Relaxed structures from a DFT study of an ordered monolayer of the thiol C12H26S (R-SH → RS* + ½ H2, R = dodecyl) on bare Cu(100)

They can include metastable forms, forms that only their symmetry keeps from distorting, and reference structures, such as a clean host or a free molecule. Many lattices were held, and may come from another functional. Learned potentials proposed many of the starting structures, and made any amorphous part.

A slab (24 C, 24 Cu, 50 H and 2 S atoms), relaxed in rev-vdW-DF2 with the first 12 atoms held:
100
Lattice="2.5175 7.5525 0 -5.035 0 0 0 0 42" pbc="T T F"
Cu -3.776 1.259 1
Cu -1.259 1.259 1
Cu -1.259 3.776 1
Cu 1.259 3.776 1
Cu -1.259 6.294 1
Cu 1.259 6.294 1
Cu -2.518 0 2.78
Cu 0 0 2.78
Cu -2.518 2.518 2.78
Cu 0 2.518 2.78
Cu -2.517 5.035 2.78
Cu 0 5.035 2.78
Cu -1.258 1.25 4.619
Cu -3.768 3.784 4.629
Cu -1.255 3.802 4.632
Cu 1.256 6.286 4.605
Cu -3.772 1.26 4.661
Cu -1.274 6.279 4.651
Cu 0.065 2.486 6.438
Cu -5.016 0.036 6.467
Cu -2.579 0.031 6.457
Cu -2.531 2.491 6.457
Cu -2.524 5.023 6.526
Cu -0.009 5.02 6.481
S 1.18 6.388 7.953
S -1.204 3.371 8.071
H -1.601 1.401 9.406
H -4.217 1.488 9.634
C -1.15 2.379 9.639
H 0.116 5.265 9.787
C 0.812 6.121 9.758
H 0.801 3.186 10.121
H -2.421 5.001 10.114
H 0.275 7.017 10.113
C 0.25 2.232 10.225
H -1.813 2.907 10.343
H -2.271 6.727 10.44
C -2.954 5.864 10.554
C 0.18 1.843 11.706
H -0.401 0.91 11.823
H -2.934 0.857 11.93
C 1.806 5.616 12.041
H -2.894 2.598 12.219
H -0.398 2.619 12.245
H 1.146 4.735 12.158
C -3.5 1.689 12.393
H -1.393 4.544 12.444
H 1.24 6.471 12.462
H -1.28 6.286 12.688
C -1.946 5.415 12.846
C -3.624 1.463 13.899
H -4.233 0.56 14.096
H -1.725 0.471 14.221
H -4.193 2.305 14.34
C -2.176 5.226 14.346
H -1.66 2.227 14.38
H -2.815 4.338 14.518
C -2.282 1.343 14.617
H -2.751 6.088 14.739
H -0.313 4.207 14.771
H -0.228 5.962 14.924
C -0.875 5.089 15.137
C -2.422 1.219 16.132
H -3.038 0.333 16.379
H -0.526 0.244 16.511
H -2.989 2.091 16.515
H -0.462 2.006 16.598
C -1.078 4.972 16.648
C -1.086 1.132 16.866
H -1.705 4.088 16.872
H -1.657 5.846 17.006
H 0.804 3.996 17.095
H 0.865 5.758 17.179
C 0.232 4.884 17.43
C -1.24 1.066 18.384
H -1.86 0.189 18.655
H -1.81 1.952 18.729
H -4.379 0.109 18.797
H -4.324 1.872 18.855
C 0.036 4.823 18.945
C 0.089 1 19.133
H -0.589 3.945 19.201
H -0.546 5.707 19.272
H -3.11 3.874 19.417
H -3.063 5.637 19.465
C 1.344 4.764 19.731
C -0.073 0.956 20.652
H -0.693 0.084 20.928
H -0.644 1.845 20.98
H -3.199 0.003 21.1
H -3.152 1.776 21.157
C 1.142 4.727 21.247
C -3.774 0.897 21.392
H 0.519 3.853 21.509
H 0.558 5.613 21.557
H -1.99 3.79 21.757
H -1.961 5.564 21.816
C -2.582 4.679 22.028
H -3.912 0.865 22.485
H -2.758 4.645 23.115

A slab (24 C, 24 Cu, 50 H and 2 S atoms), relaxed in rev-vdW-DF2 with the first 12 atoms held:
100
Lattice="5.035 0 0 0 7.5525 0 0 0 42" pbc="T T F"
Cu 1.259 1.259 1
Cu 3.776 1.259 1
Cu 1.259 3.776 1
Cu 3.776 3.776 1
Cu 1.259 6.294 1
Cu 3.776 6.294 1
Cu 0 0 2.78
Cu 2.518 0 2.78
Cu 0 2.518 2.78
Cu 2.518 2.518 2.78
Cu 0 5.035 2.78
Cu 2.518 5.035 2.78
Cu 1.255 1.247 4.645
Cu 3.784 1.236 4.597
Cu 1.255 3.761 4.63
Cu 3.772 3.792 4.63
Cu 1.266 6.317 4.595
Cu 3.771 6.306 4.645
Cu 2.485 2.547 6.424
Cu 5.001 5.007 6.423
Cu 2.543 0.022 6.5
Cu 0.021 2.546 6.454
Cu 2.538 5.008 6.453
Cu 0.024 7.536 6.496
S 3.751 1.52 8.014
S 1.232 6.051 8.001
H 3.193 3.371 9.459
H 0.678 4.232 9.484
C 3.443 2.317 9.667
C 0.929 5.29 9.671
H 1.411 1.625 9.855
H 3.934 5.991 9.851
H 4.4 2.285 10.213
H 1.888 5.333 10.214
C 2.344 1.614 10.45
C 4.867 6.007 10.446
H 2.611 0.549 10.582
H 0.102 7.072 10.566
H 1.836 3.33 11.674
H 4.353 4.305 11.687
C 2.13 2.272 11.818
C 4.652 5.362 11.82
H 0.122 1.54 12.171
H 2.646 6.106 12.167
H 3.095 2.3 12.36
H 0.582 5.336 12.362
C 1.094 1.576 12.699
C 3.619 6.072 12.695
H 3.921 7.126 12.844
H 1.392 0.522 12.858
H 0.62 3.321 13.889
H 3.139 4.341 13.903
C 0.913 2.266 14.053
C 3.435 5.397 14.056
H 3.941 1.563 14.446
H 1.429 6.108 14.439
H 1.889 2.302 14.575
H 4.41 5.363 14.579
C 4.921 1.59 14.961
C 2.408 6.083 14.956
H 0.174 0.534 15.122
H 2.698 7.141 15.108
H 4.471 3.34 16.154
H 1.955 4.344 16.163
C 4.761 2.284 16.314
C 2.245 5.401 16.315
H 2.757 1.582 16.719
H 0.241 6.107 16.713
H 0.707 2.315 16.827
H 3.226 5.374 16.829
C 3.739 1.61 17.229
C 1.223 6.082 17.224
H 4.028 0.553 17.387
H 1.513 7.14 17.376
H 3.292 3.357 18.426
H 0.777 4.34 18.428
C 3.586 2.302 18.584
C 1.069 5.397 18.582
H 1.589 1.579 18.989
H 4.106 6.115 18.986
H 4.57 2.334 19.091
H 2.053 5.369 19.089
C 2.569 1.625 19.504
C 0.051 6.075 19.5
H 2.87 0.574 19.675
H 0.349 7.128 19.666
H 2.093 3.381 20.666
H 4.622 4.321 20.67
C 2.393 2.334 20.848
C 4.917 5.371 20.847
H 0.389 1.582 21.254
H 2.909 6.112 21.254
H 3.368 2.384 21.368
H 0.857 5.328 21.365
C 1.368 1.655 21.755
C 3.89 6.047 21.754
H 1.683 0.631 22.016
H 4.198 7.073 22.011
H 1.222 2.211 22.694
H 3.749 5.492 22.695

A slab (24 C, 24 Cu, 50 H and 2 S atoms), relaxed in rev-vdW-DF2 with the first 12 atoms held:
100
Lattice="2.5175 7.5525 0 -5.035 0 0 0 0 42" pbc="T T F"
Cu -3.776 1.259 1
Cu -1.259 1.259 1
Cu -1.259 3.776 1
Cu 1.259 3.776 1
Cu -1.259 6.294 1
Cu 1.259 6.294 1
Cu -2.518 0 2.78
Cu 0 0 2.78
Cu -2.518 2.518 2.78
Cu 0 2.518 2.78
Cu -2.517 5.035 2.78
Cu 0 5.035 2.78
Cu -3.772 1.256 4.575
Cu -1.252 1.264 4.628
Cu 1.257 3.776 4.617
Cu -1.269 3.786 4.671
Cu -1.264 6.274 4.663
Cu 1.261 6.303 4.655
Cu -2.476 2.556 6.443
Cu 0.034 7.527 6.432
Cu -0.03 2.543 6.451
Cu -0.044 5.023 6.501
Cu -2.521 5.065 6.546
Cu 2.508 7.538 6.45
S -3.755 1.303 7.881
S 1.204 4.667 8.376
H -0.167 6.501 9.097
H 1.558 6.931 9.185
C 0.823 6.144 9.422
C -3.827 1.531 9.72
H 0.466 2.327 9.885
H -2.129 2.844 9.939
H -4.215 0.581 10.122
H -1.736 1.12 10.051
C -2.483 1.876 10.341
C 0.799 5.822 10.914
H 0.218 4.892 11.079
H -2.31 4.847 11.209
H -2.269 6.609 11.324
H 0.225 6.624 11.417
C -2.871 5.719 11.594
C -2.602 1.924 11.869
H -3.131 1.016 12.219
H -3.245 2.774 12.165
H -0.615 1.173 12.269
H -0.73 2.937 12.294
C -1.261 2.012 12.595
C -2.995 5.657 13.119
H 1.505 4.73 13.41
H 1.392 6.49 13.457
H -1.013 4.895 13.575
H -1.133 6.657 13.575
C -1.669 5.735 13.874
C -1.414 1.973 14.115
H -1.958 1.05 14.4
H -2.06 2.811 14.441
H -4.481 1.185 14.565
H 0.458 2.95 14.592
C -0.091 2.03 14.877
C -1.852 5.73 15.393
H -2.386 4.806 15.694
H -2.516 6.567 15.683
H 0.124 4.995 15.89
H -0.01 6.756 15.879
C -0.543 5.83 16.175
C -0.276 2.002 16.394
H -0.81 1.073 16.679
H -0.942 2.833 16.695
H -3.338 1.257 16.895
H -3.469 3.02 16.895
C -4.005 2.093 17.182
C -0.746 5.826 17.691
H -1.275 4.897 17.986
H -1.421 6.657 17.974
H 1.234 5.112 18.197
H 1.078 6.872 18.194
C 0.555 5.939 18.484
C -4.221 2.082 18.695
H 0.289 1.149 18.981
H 0.13 2.908 18.972
H -2.243 1.381 19.236
H -2.41 3.14 19.224
C -2.932 2.204 19.507
C 0.349 5.924 19.998
H -0.162 4.984 20.288
H -0.34 6.741 20.286
H -2.693 5.249 20.49
H 2.148 7.002 20.509
C 1.648 6.056 20.791
C -3.171 2.198 21.018
H -3.652 1.244 21.306
H -3.898 2.99 21.272
H -1.154 1.609 21.606
H -1.424 3.366 21.599
C -1.893 2.394 21.83
C 1.435 6.017 22.303
H 0.979 5.063 22.615
H 0.763 6.828 22.63
H -2.091 2.37 22.913
H -2.65 6.127 22.851

A slab (24 C, 28 Cu, 50 H and 2 S atoms), relaxed in rev-vdW-DF2 with the first 14 atoms held:
104
Lattice="-7.5525 2.5175 0 -2.5175 -5.035 0 0 0 42" pbc="T T F"
Cu -3.776 -3.776 1
Cu -8.811 -1.259 1
Cu -6.294 -1.259 1
Cu -3.776 -1.259 1
Cu -1.259 -1.259 1
Cu -6.294 1.259 1
Cu -3.776 1.259 1
Cu -7.553 -2.517 2.78
Cu -5.035 -2.518 2.78
Cu -2.518 -2.518 2.78
Cu -7.553 0 2.78
Cu -5.035 0 2.78
Cu -2.518 0 2.78
Cu 0 0 2.78
Cu -6.296 -3.768 4.601
Cu -3.785 -3.777 4.628
Cu -8.793 -1.279 4.603
Cu -1.248 -1.244 4.641
Cu -3.79 -1.265 4.65
Cu -6.3 -1.249 4.675
Cu -6.294 1.253 4.671
Cu -2.562 -2.478 6.411
Cu -7.533 -2.525 6.521
Cu -5.015 -2.499 6.48
Cu -7.548 0.036 6.496
Cu -5.059 -0.032 6.496
Cu -2.478 -0.048 6.454
Cu -0.019 -0.016 6.472
S -8.971 -1.145 7.959
S -3.747 1.201 7.984
H -1.873 -1.089 9.438
H -3.037 -3.303 9.687
C -1.936 -3.234 9.685
H -6.569 -1.491 9.782
H -5.331 1.372 9.782
C -4.227 1.396 9.774
H -7.91 0.721 10.016
C -1.459 -1.856 10.12
H -5.103 -2.334 10.295
H -9.089 -1.505 10.344
H -3.852 0.503 10.303
C -6.207 -2.349 10.38
H -4.204 -4.45 11.494
H -2.976 -1.589 11.64
C -1.87 -1.576 11.568
C -6.618 -2.188 11.848
H -7.722 -2.247 11.931
H -6.506 -0.026 11.867
C -1.343 -0.256 12.127
H -0.236 -0.247 12.066
H -1.52 -2.404 12.215
H -6.23 -3.042 12.438
H -5.034 -0.828 12.426
C -6.141 -0.876 12.474
H -4.066 -2.898 13.557
H -2.88 -0.013 13.628
C -1.773 -0.019 13.574
C -6.59 -0.697 13.925
H -6.445 1.465 13.943
H -7.697 -0.736 13.974
H -2.643 -3.769 14.138
C -3.751 -3.759 14.179
H -1.449 -0.875 14.196
H -6.233 -1.553 14.531
H -4.995 0.639 14.523
C -6.103 0.609 14.557
C -4.206 -3.54 15.621
H -3.971 -1.386 15.633
H -5.314 -3.527 15.654
H -8.878 -2.076 16.025
H -7.675 0.795 16.035
C -6.567 0.802 16.001
H -3.9 -4.407 16.237
H -2.56 -2.271 16.227
C -3.669 -2.256 16.25
C -8.567 -2.943 16.64
H -7.459 -2.945 16.619
H -6.243 -0.064 16.61
H -5.253 -2.03 17.703
C -4.145 -2.048 17.687
H -3.899 0.103 17.715
C -9.043 -2.745 18.079
H -8.797 -0.592 18.127
H -7.634 2.31 18.099
H -3.851 -2.922 18.301
C -3.612 -0.77 18.333
H -2.503 -0.791 18.327
C -8.504 -1.472 18.733
H -7.397 -1.494 18.715
H -6.232 1.412 18.686
H -6.371 -3.428 19.809
C -4.107 -0.561 19.765
H -5.213 -0.541 19.763
H -2.533 -3.763 20.187
H -1.134 -1.634 20.243
C -8.98 -1.278 20.174
H -3.821 -1.433 20.382
C -3.571 0.721 20.402
H -2.469 0.702 20.461
H -8.696 -2.164 20.772
C -8.419 -0.014 20.824
H -7.318 -0.054 20.881
H -3.957 0.861 21.423
H -1.249 -2.396 21.847

A slab (24 C, 28 Cu, 50 H and 2 S atoms), relaxed in rev-vdW-DF2 with the first 14 atoms held:
104
Lattice="-7.5525 2.5175 0 -2.5175 -5.035 0 0 0 42" pbc="T T F"
Cu -3.776 -3.776 1
Cu -8.811 -1.259 1
Cu -6.294 -1.259 1
Cu -3.776 -1.259 1
Cu -1.259 -1.259 1
Cu -6.294 1.259 1
Cu -3.776 1.259 1
Cu -7.553 -2.517 2.78
Cu -5.035 -2.518 2.78
Cu -2.518 -2.518 2.78
Cu -7.553 0 2.78
Cu -5.035 0 2.78
Cu -2.518 0 2.78
Cu 0 0 2.78
Cu -3.779 -3.798 4.642
Cu -8.807 -1.256 4.592
Cu -3.761 -1.267 4.619
Cu -6.294 -1.234 4.644
Cu -3.796 1.252 4.628
Cu -1.248 -1.245 4.662
Cu -6.297 1.249 4.683
Cu -7.511 -2.537 6.445
Cu -5.035 -2.524 6.353
Cu -2.547 -2.494 6.455
Cu -7.535 0.042 6.493
Cu -5.062 -0.004 6.544
Cu -2.512 -0.003 6.493
Cu -0.02 0.002 6.501
S -8.827 -1.196 7.961
S -3.765 -0.378 8.381
H -6.056 -3.001 8.627
C -5.868 -3.861 9.298
H -4.781 -3.893 9.482
H -1.287 -1.208 9.524
C -1.695 -3.314 9.728
H -2.794 -3.24 9.74
C -1.074 -2.022 10.241
H -8.944 -1.671 10.326
H -7.527 0.394 10.3
H -5.189 1.398 10.412
H -6.334 -1.531 10.611
C -4.1 1.359 10.609
C -6.147 -2.386 11.289
H -3.931 0.491 11.273
H -5.045 -2.427 11.407
H -3.832 -4.577 11.546
H -2.762 -1.598 11.514
C -1.662 -1.679 11.616
C -1.124 -0.388 12.233
H -1.482 -2.517 12.316
H -7.576 2.063 12.336
H -7.882 -2.057 12.547
H -6.449 0.022 12.618
C -6.781 -2.118 12.652
H -6.59 -2.974 13.327
C -6.259 -0.833 13.297
H -5.157 -0.898 13.394
H -2.845 -0.023 13.492
H -3.938 -2.976 13.55
C -1.743 -0.082 13.597
C -3.746 -3.826 14.233
H -2.644 -3.885 14.338
H -1.554 -0.93 14.284
H -7.971 -0.475 14.571
H -6.526 1.597 14.619
C -6.869 -0.54 14.666
H -6.677 -1.392 15.345
C -6.339 0.745 15.301
H -5.237 0.676 15.4
H -5.467 -3.465 15.493
C -4.366 -3.534 15.599
H -4.017 -1.396 15.57
C -3.838 -2.254 16.247
H -4.181 -4.39 16.276
H -2.738 -2.326 16.356
H -9.108 -1.856 16.621
H -8.05 1.123 16.57
C -6.95 1.046 16.669
C -8.924 -2.71 17.303
H -6.769 0.191 17.348
H -7.822 -2.79 17.392
H -5.561 -1.869 17.499
C -4.462 -1.962 17.612
H -4.058 0.166 17.605
H -4.301 -2.829 18.281
C -3.913 -0.701 18.279
H -2.817 -0.803 18.408
H -3.064 -4.827 18.594
H -1.599 -2.785 18.605
C -9.515 -2.396 18.677
H -7.849 -1.198 19.348
C -8.95 -1.113 19.289
H -6.811 1.791 19.364
H -5.641 -0.261 19.5
C -4.552 -0.4 19.635
H -6.579 -3.308 19.678
H -4.438 -1.279 20.296
C -3.956 0.833 20.314
H -2.88 0.691 20.509
H -3.056 -3.217 20.643
C -1.959 -3.32 20.674
H -1.547 -2.382 21.08
H -4.446 1.046 21.277
H -9.275 -1.609 21.387

A slab (24 C, 28 Cu, 50 H and 2 S atoms), relaxed in rev-vdW-DF2 with the first 14 atoms held:
104
Lattice="-7.5525 2.5175 0 -2.5175 -5.035 0 0 0 42" pbc="T T F"
Cu -3.776 -3.776 1
Cu -8.811 -1.259 1
Cu -6.294 -1.259 1
Cu -3.776 -1.259 1
Cu -1.259 -1.259 1
Cu -6.294 1.259 1
Cu -3.776 1.259 1
Cu -7.553 -2.517 2.78
Cu -5.035 -2.518 2.78
Cu -2.518 -2.518 2.78
Cu -7.553 0 2.78
Cu -5.035 0 2.78
Cu -2.518 0 2.78
Cu 0 0 2.78
Cu -8.819 -1.254 4.595
Cu -3.763 -1.267 4.618
Cu -6.287 -1.237 4.635
Cu -3.8 1.259 4.627
Cu -3.766 -3.79 4.655
Cu -1.253 -1.254 4.655
Cu -6.292 1.245 4.678
Cu -5.043 -2.518 6.352
Cu -7.515 -2.537 6.452
Cu -2.558 -2.47 6.523
Cu -7.524 0.021 6.462
Cu -2.51 0.005 6.454
Cu -0.029 -0.025 6.487
Cu -5.041 0.009 6.564
S -8.743 -1.251 7.934
S -3.684 -0.406 8.381
H -5.671 -3.083 8.721
H -4.382 -4.158 9.303
C -5.476 -4.003 9.305
H -8.022 1.059 9.633
H -7.139 -1.319 9.704
C -8.216 -1.088 9.707
H -2.013 -2.018 10.301
H -8.748 -1.876 10.267
C -8.479 0.293 10.291
C -5.982 -3.856 10.733
H -4.55 1.398 10.728
H -5.289 -1.804 10.869
H -3.342 0.224 11.276
H -4.136 -2.997 11.457
C -5.215 -2.741 11.455
H -6.794 0.232 11.642
C -7.888 0.393 11.701
H -0.281 0.042 11.768
H -8.283 -0.435 12.325
C -0.611 -0.799 12.41
H -1.702 -0.669 12.544
C -5.67 -2.491 12.891
H -6.747 -2.231 12.9
H -4.988 -0.439 13.005
H -5.576 -3.426 13.475
H -3.794 -1.63 13.536
C -4.873 -1.38 13.578
H -6.374 1.686 13.621
C -7.465 1.808 13.767
H -2.392 -3.583 13.893
H -7.783 0.952 14.396
C -2.694 -4.443 14.524
H -3.783 -4.328 14.695
C -5.272 -1.14 15.033
H -6.351 -0.889 15.082
H -4.604 0.915 15.153
H -5.152 -2.082 15.603
H -3.383 -0.273 15.632
H -8.423 -1.976 15.686
C -4.463 -0.032 15.708
C -9.511 -1.857 15.862
H -1.908 -2.215 16.013
H -7.294 2.314 16.488
C -2.205 -3.081 16.638
H -3.291 -2.964 16.825
C -4.826 0.182 17.177
H -6.666 -2.803 17.308
H -5.902 0.433 17.254
H -4.693 -0.769 17.728
H -5.444 -3.999 17.762
H -7.921 -0.64 17.778
C -4.004 1.279 17.853
C -9.004 -0.511 17.967
H -1.359 -0.872 18.134
H -9.306 -1.376 18.59
C -1.676 -1.737 18.753
H -2.76 -1.598 18.935
C -6.869 -3.549 19.326
H -5.427 1.737 19.417
H -6.209 -1.498 19.455
H -4.967 -2.682 19.878
H -4.213 0.534 19.875
H -7.404 0.648 19.904
C -6.043 -2.449 19.994
C -0.93 -1.704 20.087
H -3.307 -4.567 20.255
H -8.817 -0.036 20.71
C -1.126 -0.396 20.853
H -2.189 -0.235 21.096
C -6.375 -2.264 21.473
H -7.441 -2.02 21.611
H -0.561 -0.389 21.798
H -5.785 -1.45 21.923
H -6.168 -3.184 22.045

A slab (12 C, 16 Cu, 25 H and 1 S atoms), relaxed in rev-vdW-DF2 with the first 8 atoms held:
54
Lattice="5.035 0 0 0 5.035 0 0 0 42" pbc="T T F"
Cu 1.259 1.259 1
Cu 3.776 1.259 1
Cu 1.259 3.776 1
Cu 3.776 3.776 1
Cu 0 0 2.78
Cu 2.518 0 2.78
Cu 0 2.518 2.78
Cu 2.518 2.518 2.78
Cu 1.258 1.247 4.631
Cu 1.258 3.787 4.594
Cu 3.779 3.777 4.62
Cu 3.775 1.259 4.673
Cu 2.543 2.494 6.434
Cu 2.54 0.014 6.478
Cu 5.008 0.025 6.463
Cu 5.016 2.5 6.455
S 1.281 3.643 7.976
H 4.659 1.564 9.182
H 2.137 1.884 9.383
C 1.413 2.691 9.583
C 0.071 2.129 10.025
H 4.409 2.957 10.255
H 1.843 3.38 10.33
H 3.44 0.09 10.886
H 0.913 0.378 10.964
C 0.225 1.202 11.234
C 3.938 0.614 11.726
H 3.254 1.434 12.022
H 0.715 1.745 12.066
H 2.279 3.584 12.634
H 4.791 3.859 12.591
C 4.124 4.687 12.899
C 2.82 4.11 13.446
H 4.658 0.176 13.718
H 2.155 4.935 13.765
H 3.696 2.319 14.29
H 1.189 2.047 14.388
C 3.038 3.148 14.614
C 1.745 2.574 15.189
H 3.593 3.672 15.418
H 1.086 3.402 15.515
H 2.628 0.785 16.025
H 0.12 0.523 16.157
C 1.977 1.616 16.357
C 0.69 1.046 16.951
H 2.543 2.14 17.152
H 0.04 1.875 17.29
H 1.575 4.289 17.772
H 4.085 4.034 17.943
C 0.933 0.084 18.115
C 4.677 4.56 18.711
H 1.508 0.607 18.901
H 4.045 0.332 19.117
H 4.878 3.846 19.525

A slab (12 C, 16 Cu, 25 H and 1 S atoms), relaxed in rev-vdW-DF2 with the first 8 atoms held:
54
Lattice="2.5175 5.035 0 -5.035 0 0 0 0 42" pbc="T T F"
Cu -3.776 1.259 1
Cu -1.259 1.259 1
Cu -1.259 3.776 1
Cu 1.259 3.776 1
Cu -2.518 0 2.78
Cu 0 0 2.78
Cu -2.518 2.518 2.78
Cu 0 2.518 2.78
Cu -1.262 1.253 4.584
Cu -1.277 3.795 4.644
Cu -3.763 1.26 4.652
Cu 1.267 3.76 4.666
Cu 0.029 2.541 6.422
Cu -0.039 5.004 6.439
Cu -2.505 2.541 6.507
Cu 2.508 5.022 6.5
S -1.12 1.344 8.036
H -0.471 4.016 9.125
H 0.895 1.884 9.252
C -0.17 1.92 9.537
C -0.589 3.315 9.974
H -1.666 3.315 10.233
H -0.351 1.172 10.327
H -2.632 0.882 10.881
H 1.307 3.843 10.86
C 0.242 3.8 11.164
C -2.701 0.134 11.694
H -3.77 0.099 11.983
H 0.188 3.058 11.984
H -0.798 0.617 12.604
H -2.196 2.717 12.63
C -1.869 0.592 12.891
C -2.273 1.961 13.436
H -3.342 1.938 13.726
H 0.575 4.873 13.699
H -0.366 2.427 14.344
H -1.757 4.534 14.381
C -1.436 2.407 14.633
C -1.835 3.775 15.184
H -1.513 1.65 15.438
H -2.904 3.753 15.473
H 0.071 4.242 16.094
H -3.832 1.31 16.167
C -0.997 4.212 16.385
C -3.921 0.536 16.955
H 0.042 0.509 17.231
H -1.071 3.445 17.18
H -2.029 0.989 17.897
H -3.429 3.108 17.986
C -3.1 0.957 18.174
C -3.524 2.311 18.743
H -3.187 0.179 18.956
H 0.457 2.291 19.068
H -2.911 2.598 19.612

A slab (12 C, 16 Cu, 25 H and 1 S atoms), relaxed in rev-vdW-DF2 with the first 8 atoms held:
54
Lattice="5.035 0 0 0 5.035 0 0 0 42" pbc="T T F"
Cu 1.259 1.259 1
Cu 3.776 1.259 1
Cu 1.259 3.776 1
Cu 3.776 3.776 1
Cu 0 0 2.78
Cu 2.518 0 2.78
Cu 0 2.518 2.78
Cu 2.518 2.518 2.78
Cu 1.263 1.263 4.593
Cu 3.77 1.258 4.627
Cu 1.258 3.769 4.627
Cu 3.775 3.775 4.673
Cu 5.006 5.006 6.438
Cu 2.545 2.546 6.471
Cu 5.006 2.539 6.47
Cu 2.54 5.006 6.469
S 1.219 1.217 7.919
H 3.919 0.118 9.348
H 0.129 3.911 9.34
C 0.871 0.863 9.719
C 4.837 4.825 9.873
H 1.833 0.562 10.165
H 0.569 1.821 10.17
H 3.752 2.505 10.974
H 2.516 3.754 10.993
C 4.524 4.501 11.337
C 3.443 3.427 11.502
H 4.21 0.388 11.862
H 0.413 4.173 11.85
H 2.374 1.101 12.662
H 1.132 2.347 12.664
C 3.14 3.107 12.968
C 2.066 2.035 13.169
H 4.073 2.788 13.472
H 2.833 4.034 13.488
H 4.804 0.968 14.345
H 1.018 4.764 14.353
C 1.771 1.74 14.642
C 0.703 0.664 14.855
H 2.707 1.436 15.148
H 1.458 2.674 15.145
H 4.682 3.401 16.021
H 3.438 4.642 16.014
C 0.404 0.373 16.327
C 4.367 4.333 16.528
H 1.336 0.067 16.838
H 0.089 1.307 16.829
H 3.291 2.003 17.704
H 2.038 3.251 17.679
C 4.054 4.029 17.995
C 2.98 2.953 18.164
H 4.979 3.712 18.51
H 3.731 4.957 18.501
H 2.764 2.757 19.226
